Relaxed point defects in AgAlZn3TeS4 (P1)

Each is one defect in a periodic cell, named by the atoms that it adds and removes. Nearby atoms may have rearranged, and its site needn't be the most stable one. Unless it was free, the lattice is the bulk crystal's, which may come from another functional.

One interstitial Te atom (Ag5Al5S20Te6Zn15, charge -1, atomic moments summing to 0.6 μB), loosely relaxed in r2SCAN:
51
Lattice="7.9603 6.724 0.0824 -3.4198 8.7142 4.7311 3.5147 -2.8885 9.5011" pbc="T T T"
Zn 0.007 3.426 1.662
S 6.608 8.276 1.928
S 2.233 3.287 2.464
Al 3.417 5.182 2.579
Te -1.17 4.846 3.52
Te 5.801 4.792 3.518
Zn 0.405 6.948 3.688
Zn 6.911 7.139 3.918
S 2.648 6.43 4.174
S 1.146 -0.233 4.328
S 3.224 13.072 4.405
Ag 2.27 2.029 4.707
Ag 3.452 8.773 4.806
Te -1.819 8.744 5.376
S 4.645 1.663 5.609
S 5.843 8.383 5.625
Zn 5.719 3.724 5.94
S 0.443 7.224 5.936
Zn 0.031 10.501 5.884
Zn 6.978 10.436 5.986
S 7.952 3.446 6.495
S 1.202 3.451 6.529
Zn 9.102 5.446 6.451
Zn 2.154 5.582 6.467
Zn 3.518 11.983 6.487
S 2.202 10.09 6.578
S 4.465 5.239 7.215
S 3.272 -1.505 7.306
S 5.692 11.847 7.307
Al -1.229 7.163 7.444
Al 4.343 0.478 7.512
Al 5.492 7.22 7.529
Te 7.938 6.867 8.366
Zn 8.046 2.356 8.497
Zn 1.225 2.467 8.608
Zn 2.281 9.057 8.667
Te 1.166 6.722 8.802
S 3.403 1.719 9.145
S 4.538 8.472 9.151
Ag 10.423 3.937 9.428
Ag 4.586 3.978 9.425
Ag 5.752 10.684 9.57
S 7.005 3.546 10.21
S 8.117 10.322 10.476
Zn 7.961 5.644 10.713
Zn 1.297 5.587 11.061
Zn 4.598 7.326 11.186
S 3.55 5.281 11.33
S 6.769 7.102 12.05
Al 7.847 9.063 12.303
Te 3.392 8.798 12.985

One interstitial Ag atom (Ag6Al5S20Te5Zn15, charge +1), loosely relaxed in r2SCAN:
51
Lattice="7.9603 6.724 0.0824 -3.4198 8.7142 4.7311 3.5147 -2.8885 9.5011" pbc="T T T"
Zn 0.02 3.367 1.642
S 6.862 8.081 1.855
S 2.186 3.104 2.493
Al 3.225 5.078 2.724
Te -1.185 4.791 3.506
Te 5.71 4.804 3.598
Zn -0.046 7.139 3.791
Zn 7.054 7.077 3.907
S 2.115 6.242 4.331
S 1.229 -0.358 4.366
S 3.374 13.19 4.381
Ag 2.755 9.725 4.553
Ag 4.136 7.423 4.712
Ag 2.359 1.91 4.75
S -1.025 8.31 5.55
S 4.733 1.526 5.603
S 6.089 8.28 5.72
Zn 0.003 10.374 5.911
Zn 5.859 3.564 5.953
Zn 6.992 10.455 5.99
S 1.195 3.283 6.522
Zn 2.393 5.23 6.471
Zn 9.224 5.225 6.491
Zn 3.499 12.122 6.459
S 8.042 3.257 6.558
S 2.163 10.223 6.746
S 4.607 5.077 7.254
S 5.672 11.855 7.285
Al 4.427 0.346 7.501
Al -1.254 7.123 7.462
Al 5.646 7.061 7.591
Te 1.199 6.718 8.256
Te 8.078 6.649 8.375
Zn 1.264 2.272 8.591
Zn 8.11 2.258 8.626
Zn 2.401 8.982 8.676
S 3.459 1.602 9.108
S 4.604 8.373 9.104
Ag 4.656 3.817 9.488
Ag 5.782 10.601 9.518
S 8.162 10.258 10.345
S 7.027 3.428 10.36
Zn 1.311 5.567 10.634
Zn 8.213 5.418 10.686
Zn 4.611 7.255 11.135
S 3.506 5.248 11.234
S 6.894 7.075 11.8
S 0.046 7.034 11.946
Al 7.874 9.09 12.239
Te 3.467 8.668 13.041
Ag 0.106 5.826 14.185

One interstitial Zn atom (Ag5Al5S20Te5Zn16, charge +2), loosely relaxed in r2SCAN:
51
Lattice="7.9603 6.724 0.0824 -3.4198 8.7142 4.7311 3.5147 -2.8885 9.5011" pbc="T T T"
Zn 5.928 6.074 1.324
Zn 0.099 3.493 1.642
S 6.754 8.17 1.9
S 2.235 3.159 2.498
Al 3.184 5.177 2.81
Te -1.163 4.815 3.525
Te 5.686 4.776 3.615
Zn 0.049 7.126 3.843
Zn 6.93 7.156 4.059
S 1.136 -0.3 4.362
S 2.239 6.46 4.385
S 3.336 13.208 4.435
Ag 2.305 1.94 4.761
Ag 3.43 8.68 4.774
S 4.703 1.576 5.587
S -1.008 8.327 5.582
S 5.792 8.35 5.658
Zn 0.092 10.38 5.944
Zn 6.953 10.371 6.001
Zn 5.828 3.53 6.127
Zn 2.332 5.326 6.436
S 1.177 3.343 6.515
S 8.045 3.297 6.518
Zn 9.189 5.297 6.495
Zn 3.517 11.928 6.473
S 2.268 10.047 6.553
S 4.564 5.122 7.217
S 5.68 11.863 7.283
Al 4.413 0.375 7.477
Al 5.539 7.14 7.549
Al -1.292 7.151 7.494
Te 7.997 6.748 8.337
Te 1.154 6.76 8.292
Zn 8.019 2.176 8.482
Zn 1.252 2.342 8.582
Zn 2.367 9.054 8.631
S 3.452 1.635 9.094
S 4.556 8.378 9.155
Ag 4.518 3.906 9.441
Ag 5.769 10.577 9.491
S 7.112 3.493 10.367
S 8.14 10.267 10.376
Zn 1.323 5.574 10.637
Zn 8.036 5.758 10.722
Zn 4.634 7.259 11.183
S 3.512 5.251 11.276
S 0.015 7.07 11.922
S 6.814 7.122 12.087
Al 7.905 9.088 12.259
Te 3.41 8.635 13.06
Ag 0.265 5.97 14.145

One interstitial Zn atom (Ag5Al5S20Te5Zn16, charge +1, atomic moments summing to 0.6 μB), loosely relaxed in r2SCAN:
51
Lattice="7.9603 6.724 0.0824 -3.4198 8.7142 4.7311 3.5147 -2.8885 9.5011" pbc="T T T"
Zn 5.942 6.086 1.28
Zn 0.114 3.511 1.667
S 6.772 8.272 1.945
S 2.254 3.167 2.509
Al 3.183 5.195 2.823
Te -1.129 4.841 3.535
Te 5.667 4.778 3.654
Zn 0.038 7.163 3.857
Zn 6.911 7.157 4.017
S 3.43 13.086 4.313
S 1.127 -0.303 4.363
S 2.226 6.47 4.405
Ag 2.317 1.929 4.756
Ag 3.428 8.692 4.782
S 4.705 1.559 5.603
S -1.012 8.36 5.59
S 5.799 8.353 5.661
Zn 0.107 10.403 5.938
Zn 6.943 10.389 5.992
Zn 5.818 3.555 6.1
Zn 2.335 5.323 6.441
Zn 3.485 12.009 6.434
S 1.174 3.343 6.499
Zn 9.19 5.287 6.494
S 8.034 3.295 6.57
S 2.281 10.075 6.559
S 4.545 5.126 7.257
S 5.659 11.875 7.282
Al 4.434 0.358 7.494
Al 5.532 7.141 7.549
Al -1.305 7.16 7.485
Te 7.993 6.741 8.323
Te 1.144 6.761 8.29
Zn 8.115 2.22 8.585
Zn 1.266 2.332 8.556
Zn 2.366 9.062 8.628
S 3.455 1.626 9.089
S 4.557 8.389 9.156
Ag 4.537 3.899 9.487
Ag 5.759 10.613 9.514
S 8.147 10.233 10.34
S 6.952 3.496 10.384
Zn 1.291 5.557 10.634
Zn 8.056 5.651 10.689
Zn 4.633 7.26 11.187
S 3.471 5.278 11.288
S 0.018 7.06 11.933
S 6.819 7.018 12.031
Al 7.932 8.969 12.189
Te 3.45 8.668 13.065
Ag 0.225 5.929 14.163

One interstitial Al atom (Ag5Al6S20Te5Zn15, charge +3), loosely relaxed in r2SCAN:
51
Lattice="7.9603 6.724 0.0824 -3.4198 8.7142 4.7311 3.5147 -2.8885 9.5011" pbc="T T T"
Ag 7.825 6.611 0.268
Zn 0.027 3.393 1.687
S 6.817 8.146 1.887
S 2.215 3.196 2.52
Al 3.284 5.168 2.815
Te -1.205 4.755 3.553
Te 5.715 4.79 3.622
Zn 0.194 6.847 3.885
Zn 6.875 7.13 3.953
S 1.142 -0.279 4.357
S 2.348 6.441 4.422
S 3.341 13.16 4.435
Ag 2.302 1.97 4.753
Ag 3.475 8.701 4.78
S -0.933 8.366 5.509
S 4.676 1.588 5.584
S 5.814 8.303 5.658
Zn 5.773 3.625 5.99
Zn 6.93 10.318 6.021
Zn 0.173 10.493 6.113
Zn 2.357 5.266 6.445
Zn 8.81 5.302 6.397
S 1.159 3.327 6.522
Zn 3.452 12.056 6.516
S 7.981 3.216 6.583
S 2.326 10.065 6.556
S 4.532 5.116 7.301
S 5.653 11.845 7.273
Al 4.408 0.513 7.508
Al -1.372 7.107 7.522
Al 5.541 7.123 7.554
Te 1.128 6.82 8.208
Te 7.997 6.702 8.394
Zn 1.238 2.302 8.558
Zn 2.373 9.103 8.646
Zn 8.256 2.578 8.75
S 3.424 1.658 9.161
S 4.538 8.373 9.152
Ag 4.811 3.741 9.344
Ag 5.722 10.607 9.486
S 7.018 3.533 10.434
Zn 1.163 5.486 10.389
S 8.077 10.194 10.354
Zn 8.146 5.573 10.776
Zn 4.762 7.297 11.151
S 3.347 5.335 11.43
S 0.191 7.049 12.079
S 6.863 7.04 12.056
Al 7.849 9.061 12.291
Al 2.198 6.501 12.977
Te 3.492 8.748 13.084

One interstitial Al atom (Ag5Al6S20Te5Zn15, charge +2, atomic moments summing to 0.5 μB), loosely relaxed in r2SCAN:
51
Lattice="7.9603 6.724 0.0824 -3.4198 8.7142 4.7311 3.5147 -2.8885 9.5011" pbc="T T T"
Zn 0.029 3.373 1.653
S 6.785 8.14 1.835
S 2.228 3.168 2.502
Al 3.301 5.136 2.785
Te -1.191 4.765 3.543
Te 5.731 4.795 3.61
Zn 0.263 6.837 3.906
Zn 6.879 7.127 3.908
S 1.12 -0.274 4.317
S 2.411 6.397 4.419
S 3.29 13.158 4.426
Ag 2.312 1.941 4.751
Ag 3.474 8.689 4.776
S 4.705 1.619 5.554
S 5.832 8.305 5.641
S -0.559 8.273 5.675
Zn 5.808 3.644 5.982
Zn 6.954 10.328 6.009
Zn 0.258 10.498 6.117
Zn 9.031 5.318 6.427
S 1.178 3.32 6.524
Zn 2.384 5.26 6.463
Zn 3.531 12.109 6.524
S 7.993 3.272 6.587
S 2.42 10.11 6.568
S 4.557 5.104 7.316
S 5.716 11.862 7.286
Al 4.335 0.5 7.444
Al -1.28 7.124 7.544
Al 5.542 7.128 7.546
Te 1.21 6.775 8.278
Te 7.977 6.711 8.375
Zn 1.223 2.296 8.575
Zn 2.409 9.103 8.639
Zn 8.108 2.43 8.706
S 3.419 1.661 9.142
S 4.566 8.369 9.17
Ag 11.045 3.88 9.438
Ag 4.672 3.844 9.485
Ag 5.707 10.621 9.518
S 6.975 3.512 10.415
S 8.083 10.208 10.371
Zn 1.17 5.515 10.495
Zn 8.097 5.568 10.747
Zn 4.701 7.303 11.202
S 3.318 5.361 11.523
S -0.048 7.182 11.784
S 6.844 7.046 12.056
Al 7.836 9.067 12.299
Te 3.382 8.682 13.081
Al 2.018 6.309 13.269

S in place of one Ag atom (Ag4Al5S21Te5Zn15, charge +1), loosely relaxed in r2SCAN:
50
Lattice="7.9603 6.724 0.0824 -3.4198 8.7142 4.7311 3.5147 -2.8885 9.5011" pbc="T T T"
S 0.362 0.628 0.314
Zn 0.138 3.581 1.703
S 7.003 8.189 1.864
S 2.267 3.23 2.551
Al 3.239 5.253 2.811
Te -1.213 4.802 3.571
Te 5.684 4.765 3.579
Zn -0.007 7.095 3.808
Zn 6.897 6.999 4.011
S 1.126 -0.305 4.417
S 2.191 6.481 4.408
S 3.351 13.133 4.381
Ag 2.329 1.938 4.769
Ag 3.424 8.694 4.785
S 4.702 1.537 5.606
S 5.811 8.294 5.616
S -1.106 8.415 5.734
Zn 5.79 3.586 5.975
Zn 6.926 10.341 6.022
Zn 0.131 10.505 5.972
Zn 2.318 5.309 6.444
Zn 3.436 12.034 6.398
S 1.157 3.325 6.526
Zn 9.135 5.24 6.518
S 7.979 3.269 6.582
S 2.275 10.052 6.571
S 4.525 5.097 7.251
S 5.613 11.808 7.308
Al 4.423 0.345 7.507
Al 5.52 7.103 7.533
Al -1.385 7.068 7.599
Te 7.993 6.735 8.333
Te 1.104 6.751 8.29
Zn 8.13 2.205 8.628
Zn 1.263 2.321 8.598
Zn 2.369 9.05 8.646
S 3.463 1.638 9.108
S 4.552 8.33 9.163
Ag 4.661 3.887 9.508
Ag 5.722 10.571 9.56
S 7.044 3.444 10.346
S 8.113 10.198 10.385
Zn 8.092 5.482 10.606
Zn 1.241 5.521 10.66
Zn 4.683 7.191 11.208
S 3.439 5.242 11.277
S -0.03 7.068 11.892
S 6.913 6.941 11.995
Al 7.806 9.01 12.292
Te 3.446 8.625 13.051

S in place of one Ag atom (Ag4Al5S21Te5Zn15, charge +2, atomic moments summing to 0.7 μB), loosely relaxed in r2SCAN:
50
Lattice="7.9603 6.724 0.0824 -3.4198 8.7142 4.7311 3.5147 -2.8885 9.5011" pbc="T T T"
S 0.166 0.142 0.595
Zn 0.177 3.546 1.664
S 7.097 8.133 1.927
S 2.278 3.254 2.576
Al 3.301 5.249 2.815
Te -1.222 4.723 3.545
Zn 0.175 6.866 3.498
Te 5.737 4.803 3.572
Zn 6.948 7.04 4.095
S 2.246 6.484 4.396
S 3.312 13.073 4.358
S 1.155 -0.3 4.508
Ag 2.335 1.952 4.775
Ag 3.432 8.714 4.804
S 4.715 1.594 5.596
S 5.807 8.337 5.636
S -1.247 8.488 5.79
Zn 5.824 3.634 5.96
Zn 0.098 10.558 5.963
Zn 6.941 10.361 6.074
Zn 2.332 5.313 6.447
Zn 3.419 12.015 6.415
S 1.174 3.338 6.532
S 8 3.284 6.579
Zn 9.188 5.227 6.59
S 2.224 10.049 6.56
S 4.536 5.123 7.234
S 5.603 11.841 7.295
Al 4.434 0.378 7.468
Al 5.516 7.133 7.537
Al -1.397 7.093 7.654
Te 1.109 6.784 8.27
Te 8 6.766 8.337
Zn 8.113 2.216 8.596
Zn 1.283 2.348 8.607
Zn 2.359 9.084 8.648
S 3.468 1.628 9.101
S 4.541 8.365 9.157
Ag 4.664 3.87 9.455
Ag 5.714 10.601 9.547
S 7.036 3.426 10.333
S 8.109 10.224 10.368
Zn 1.239 5.537 10.639
Zn 7.851 5.529 10.557
S 3.454 5.264 11.191
Zn 4.657 7.242 11.196
S 0.033 7.079 11.898
S 6.856 6.966 12.025
Al 7.819 9.011 12.244
Te 3.437 8.635 13.051

S in place of one Zn atom (Ag5Al5S21Te5Zn14, charge +2), loosely relaxed in r2SCAN:
50
Lattice="7.9603 6.724 0.0824 -3.4198 8.7142 4.7311 3.5147 -2.8885 9.5011" pbc="T T T"
Zn -0.058 3.412 1.708
S 6.803 8.112 1.833
S 2.152 3.184 2.536
Al 3.122 5.204 2.719
Te 5.636 4.693 3.59
Te -1.175 4.848 3.594
Zn 0.083 7.136 3.826
Zn 6.999 7.181 3.904
S 1.148 -0.321 4.376
S 2.298 6.483 4.387
Ag 2.302 1.912 4.76
Ag 3.438 8.765 4.817
S 4.674 1.527 5.631
S -1.038 8.314 5.555
S 5.82 8.298 5.609
Zn -0.183 10.435 5.861
Zn 6.96 10.361 6.01
Zn 5.838 3.49 6.093
Zn 2.353 5.284 6.395
S 1.198 3.317 6.517
Zn 9.184 5.29 6.519
S 3.146 11.861 6.549
S 8.03 3.298 6.57
S 2.112 10.087 6.639
S 4.58 5.117 7.163
Al 5.592 7.119 7.527
Al -1.256 7.168 7.501
S 5.889 11.817 7.47
Al 4.411 0.345 7.561
Te 1.222 6.774 8.265
Te 8.02 6.731 8.376
Zn 1.282 2.323 8.591
Zn 8.054 2.33 8.646
Zn 2.443 8.984 8.839
S 3.459 1.627 9.151
S 4.637 8.378 9.165
Ag 4.628 3.891 9.421
Ag 11.443 3.858 9.533
Ag 5.849 10.592 9.626
S 6.999 3.514 10.366
S 8.205 10.25 10.413
Zn 1.338 5.571 10.677
Zn 8.12 5.561 10.748
Zn 4.699 7.225 11.212
S 3.528 5.254 11.256
S 0.027 7.037 11.952
S 6.877 7.06 12.067
Al 7.882 9.071 12.307
Te 3.477 8.701 13.043
S 6.84 10.423 13.836

S in place of one Zn atom (Ag5Al5S21Te5Zn14, charge +1, atomic moments summing to 0.7 μB), loosely relaxed in r2SCAN:
50
Lattice="7.9603 6.724 0.0824 -3.4198 8.7142 4.7311 3.5147 -2.8885 9.5011" pbc="T T T"
Zn -0.05 3.401 1.707
S 6.793 8.108 1.839
S 2.161 3.19 2.523
Al 3.126 5.217 2.729
Te 5.599 4.711 3.635
Te -1.18 4.829 3.573
Zn 0.048 7.116 3.836
Zn 6.994 7.169 3.907
S 1.15 -0.33 4.364
S 2.273 6.497 4.388
Ag 2.324 1.894 4.734
Ag 3.418 8.786 4.849
S 4.693 1.533 5.649
S -1.042 8.298 5.566
S 5.815 8.291 5.617
Zn -0.149 10.398 5.885
Zn 6.962 10.371 6.013
Zn 5.832 3.521 6.08
Zn 2.353 5.296 6.403
S 1.213 3.311 6.486
Zn 9.191 5.292 6.514
S 8.021 3.309 6.551
S 2.945 11.876 6.564
S 2.054 10.023 6.717
S 4.572 5.118 7.208
S 5.859 11.82 7.414
Al -1.254 7.127 7.498
Al 5.588 7.12 7.541
Al 4.44 0.345 7.561
Te 1.223 6.766 8.285
Te 8.021 6.721 8.378
Zn 1.307 2.307 8.553
Zn 8.126 2.319 8.622
Zn 2.453 8.978 8.848
S 3.472 1.617 9.149
S 4.652 8.379 9.186
Ag 3.546 -2.802 9.455
Ag 4.633 3.88 9.467
Ag 5.857 10.624 9.6
S 7.021 3.496 10.353
S 8.23 10.224 10.355
Zn 1.323 5.557 10.673
Zn 8.106 5.554 10.759
Zn 4.698 7.222 11.233
S 3.514 5.257 11.277
S 0.035 7.064 11.931
S 6.883 7.067 12.077
Al 7.876 9.105 12.278
Te 3.497 8.697 13.067
S 6.911 10.501 13.734

S in place of one Al atom (Ag5Al4S21Te5Zn15, charge +1), loosely relaxed in r2SCAN:
50
Lattice="7.9603 6.724 0.0824 -3.4198 8.7142 4.7311 3.5147 -2.8885 9.5011" pbc="T T T"
Zn 0.051 3.386 1.69
S 6.84 8.127 1.833
S 2.216 2.969 2.565
S 3.185 5.161 2.726
Te -1.121 4.83 3.55
Te 5.629 4.837 3.552
Zn 0.115 7.128 3.858
Zn 6.852 7.231 3.932
S 8.974 6.33 4.438
S 3.369 13.216 4.391
S 2.317 6.583 4.538
Ag 2.231 1.789 4.808
Ag 3.431 8.809 4.823
S 4.665 1.535 5.608
S -1.044 8.292 5.553
S 5.801 8.34 5.672
Zn 0.072 10.311 5.908
Zn 5.736 3.574 6.015
Zn 6.937 10.38 6.011
Zn 3.453 12.038 6.384
S 1.172 3.328 6.533
S 7.96 3.282 6.531
Zn 9.165 5.246 6.522
Zn 2.339 5.314 6.5
S 2.25 10.105 6.594
S 4.547 5.106 7.299
S 5.613 11.85 7.295
Al 4.418 0.361 7.532
Al -1.341 7.133 7.468
Al 5.537 7.127 7.568
Te 1.102 6.763 8.316
Te 7.999 6.735 8.356
Zn 1.283 2.329 8.615
Zn 8.113 2.254 8.589
Zn 2.368 9.048 8.647
S 3.475 1.635 9.151
S 4.555 8.372 9.176
Ag 4.718 3.858 9.547
Ag 5.775 10.593 9.535
S 7.121 3.575 10.299
S 8.151 10.254 10.397
Zn 1.313 5.571 10.688
Zn 8.187 5.646 10.738
Zn 4.661 7.248 11.229
S 3.511 5.255 11.293
S 0.001 7.065 11.957
S 6.881 7.067 12.04
Al 7.897 9.073 12.301
Te 3.448 8.68 13.087
Ag 0.109 5.841 14.195

S in place of one Al atom (Ag5Al4S21Te5Zn15, charge +2, atomic moments summing to 0.7 μB), loosely relaxed in r2SCAN:
50
Lattice="7.9603 6.724 0.0824 -3.4198 8.7142 4.7311 3.5147 -2.8885 9.5011" pbc="T T T"
Zn -0.014 3.462 1.663
S 6.856 8.147 1.842
S 2.351 3.191 2.445
S 3.303 5.113 2.596
Te 5.696 4.826 3.535
Te -1.123 4.829 3.576
Zn 0.05 7.162 3.94
Zn 6.874 7.266 3.949
S 3.394 13.209 4.371
S 8.999 6.408 4.457
Ag 2.244 1.915 4.706
S 2.167 6.682 4.734
Ag 3.405 8.764 4.879
S 4.648 1.545 5.582
S -1.107 8.368 5.601
S 5.799 8.337 5.687
Zn 0.143 10.307 5.837
Zn 5.726 3.565 6.026
Zn 6.931 10.377 6.032
Zn 3.505 12.065 6.377
S 1.16 3.297 6.537
S 7.964 3.309 6.503
Zn 9.174 5.275 6.52
Zn 2.295 5.295 6.554
S 2.281 10.132 6.609
S 4.532 5.084 7.306
S 5.637 11.878 7.311
Al 4.403 0.351 7.497
Al -1.332 7.168 7.499
Al 5.518 7.107 7.573
Te 7.972 6.673 8.39
Te 1.109 6.768 8.362
Zn 8.173 2.156 8.474
Zn 1.253 2.288 8.613
Zn 2.375 9.042 8.661
S 3.462 1.629 9.112
S 4.558 8.365 9.179
Ag 3.489 -2.85 9.443
Ag 4.663 3.85 9.544
Ag 5.776 10.587 9.53
S 7.083 3.357 10.328
S 8.145 10.224 10.391
Zn 1.321 5.525 10.706
Zn 8.191 5.642 10.781
Zn 4.674 7.195 11.194
S 3.513 5.219 11.325
S 0 7.051 11.941
S 6.872 7.027 12.078
Al 7.906 9.037 12.288
Te 3.445 8.641 13.031

Te in place of one Ag atom (Ag4Al5S20Te6Zn15, charge +3), relaxed in r2SCAN:
50
Lattice="7.9603 6.724 0.0824 -3.4198 8.7142 4.7311 3.5147 -2.8885 9.5011" pbc="T T T"
Zn 0.141 3.543 1.667
S 6.872 8.13 1.819
S 2.244 3.193 2.551
Al 3.233 5.218 2.816
Te -1.184 4.75 3.568
Te 5.678 4.793 3.619
Zn 0.109 7.033 3.78
Zn 6.923 7.018 4.062
S 1.164 -0.293 4.408
S 2.248 6.453 4.427
S 3.259 13.12 4.429
Te -3.397 8.718 4.736
Ag 2.32 1.961 4.79
Ag 3.447 8.665 4.777
S 4.707 1.589 5.585
S 5.813 8.313 5.621
S -0.967 8.315 5.68
Zn 5.807 3.627 5.995
Zn 6.947 10.314 6.045
Zn 0.142 10.529 5.978
S 1.172 3.335 6.538
Zn 2.362 5.287 6.455
Zn 9.054 5.291 6.521
S 2.281 10.038 6.548
S 8.004 3.277 6.575
Zn 3.445 11.993 6.598
S 4.542 5.105 7.277
S 5.651 11.822 7.296
Al 4.493 0.481 7.509
Al 5.521 7.118 7.532
Al -1.31 7.055 7.627
Te 1.17 6.776 8.306
Te 7.99 6.769 8.364
Zn 1.258 2.342 8.593
Zn 7.913 2.315 8.634
Zn 2.392 9.086 8.65
S 3.454 1.653 9.116
S 4.561 8.369 9.148
Ag 4.622 3.901 9.509
Ag 5.721 10.592 9.543
S 6.991 3.5 10.396
S 8.108 10.254 10.381
Zn 1.333 5.501 10.586
Zn 7.985 5.565 10.654
Zn 4.669 7.227 11.164
S 3.475 5.263 11.306
S 0.025 7.132 11.873
S 6.854 7.033 12.057
Al 7.892 9.022 12.236
Te 3.49 8.647 13.066

Te in place of one Ag atom (Ag4Al5S20Te6Zn15, charge +1), relaxed in r2SCAN:
50
Lattice="7.9603 6.724 0.0824 -3.4198 8.7142 4.7311 3.5147 -2.8885 9.5011" pbc="T T T"
Zn 0.092 3.561 1.705
S 6.723 8.3 1.986
S 2.244 3.189 2.529
Al 3.249 5.199 2.792
Te -1.201 4.825 3.589
Te 5.696 4.761 3.586
Zn 0.078 7.075 3.847
Zn 6.863 7.036 4.005
S 1.123 -0.3 4.358
S 2.255 6.436 4.404
S 3.305 13.049 4.383
Ag 2.317 1.938 4.766
Ag 3.42 8.684 4.795
S 4.698 1.579 5.599
S 5.806 8.312 5.644
S -0.839 8.308 5.714
Zn 5.804 3.612 5.973
Zn 6.94 10.347 6.016
Zn 0.171 10.485 5.977
Zn 2.339 5.292 6.448
Zn 3.467 12.029 6.433
S 1.165 3.319 6.532
Zn 9.049 5.268 6.466
S 7.989 3.26 6.583
S 2.314 10.051 6.597
S 4.534 5.097 7.265
S 5.646 11.821 7.31
Al 4.454 0.414 7.509
Al 5.518 7.109 7.541
Al -1.302 7.063 7.582
Te 1.164 6.733 8.338
Te 7.982 6.721 8.352
Zn 8.12 2.221 8.642
Zn 1.239 2.309 8.594
Zn 2.373 9.058 8.667
S 3.437 1.649 9.108
S 4.553 8.342 9.165
Ag 4.634 3.887 9.513
Ag 5.721 10.584 9.545
Te 3.832 -2.205 9.603
S 7.01 3.435 10.346
S 8.096 10.184 10.396
Zn 1.29 5.452 10.625
Zn 8.009 5.495 10.665
Zn 4.651 7.208 11.203
S 3.458 5.234 11.314
S -0.033 7.136 11.79
S 6.839 6.952 12.023
Al 7.812 8.978 12.298
Te 3.459 8.641 13.061

Te in place of one Ag atom (Ag4Al5S20Te6Zn15, charge +2, atomic moments summing to 0.6 μB), relaxed in r2SCAN:
50
Lattice="7.9603 6.724 0.0824 -3.4198 8.7142 4.7311 3.5147 -2.8885 9.5011" pbc="T T T"
Zn 0.098 3.559 1.702
S 6.761 8.233 1.927
S 2.236 3.172 2.528
Al 3.24 5.191 2.792
Te -1.202 4.789 3.586
Te 5.686 4.762 3.595
Zn 0.099 7.044 3.827
Zn 6.879 7.012 4.034
S 1.134 -0.308 4.367
S 2.258 6.425 4.409
S 3.325 13.161 4.402
Ag 2.305 1.941 4.772
Ag 3.43 8.658 4.778
S 4.696 1.583 5.572
S 5.804 8.299 5.635
S -0.85 8.264 5.72
Zn 5.794 3.615 5.984
Zn 6.935 10.317 6.03
Zn 0.168 10.461 5.994
Zn 2.349 5.277 6.449
S 1.162 3.316 6.535
Zn 9.025 5.277 6.476
Zn 3.47 12.053 6.476
S 7.983 3.258 6.577
S 2.325 10.066 6.556
S 4.532 5.089 7.278
S 5.648 11.809 7.307
Al 4.461 0.451 7.48
Al 5.51 7.105 7.542
Al -1.289 7.033 7.615
Te 1.187 6.753 8.327
Te 7.976 6.739 8.356
Zn 1.241 2.318 8.597
Zn 8.066 2.271 8.646
Zn 2.398 9.082 8.641
S 3.437 1.63 9.108
S 4.557 8.349 9.166
Ag 4.62 3.879 9.518
Ag 5.72 10.586 9.547
Te 3.762 -2.397 9.571
S 7 3.465 10.366
S 8.106 10.227 10.385
Zn 1.325 5.482 10.604
Zn 7.974 5.541 10.664
Zn 4.644 7.225 11.205
S 3.472 5.241 11.324
S -0.033 7.14 11.802
S 6.838 7.017 12.049
Al 7.844 9.03 12.275
Te 3.456 8.646 13.084

Te in place of one Zn atom (Ag5Al5S20Te6Zn14, charge +2), relaxed in r2SCAN:
50
Lattice="7.9603 6.724 0.0824 -3.4198 8.7142 4.7311 3.5147 -2.8885 9.5011" pbc="T T T"
Zn -0.051 3.414 1.721
S 6.787 8.131 1.861
S 2.164 3.185 2.525
Al 3.14 5.198 2.697
Te -1.205 4.848 3.628
Te 5.685 4.755 3.559
Zn 0.084 7.132 3.846
Zn 6.978 7.187 3.927
S 1.144 -0.297 4.397
S 2.302 6.453 4.375
Ag 2.326 1.926 4.742
Ag 3.417 8.744 4.813
S 4.679 1.538 5.642
S -1.066 8.291 5.571
S 5.805 8.314 5.635
Zn -0.134 10.395 5.899
Zn 5.824 3.514 6.028
Zn 6.987 10.329 6.033
Te 3.546 11.874 6.289
Zn 2.354 5.288 6.4
S 1.212 3.31 6.516
S 8.01 3.314 6.544
Zn 9.193 5.296 6.535
S 2.054 9.9 6.657
S 4.576 5.11 7.162
Al 5.573 7.112 7.542
Al -1.221 7.217 7.549
Al 4.412 0.357 7.56
S 5.91 11.821 7.562
Te 1.207 6.714 8.3
Te 8.008 6.734 8.382
Zn 1.314 2.3 8.577
Zn 7.912 2.35 8.611
Zn 2.379 8.969 8.813
S 3.472 1.629 9.166
S 4.584 8.348 9.173
Ag 4.59 3.914 9.432
Ag 3.529 -2.776 9.489
Ag 5.812 10.483 9.727
S 6.973 3.542 10.358
S 8.221 10.241 10.368
Zn 1.32 5.573 10.697
Zn 8.117 5.573 10.748
Zn 4.679 7.232 11.233
S 3.51 5.259 11.287
S 0.023 7.061 11.953
S 6.872 7.07 12.078
Al 7.877 9.086 12.245
Te 3.453 8.684 13.072
S 6.787 10.524 13.702
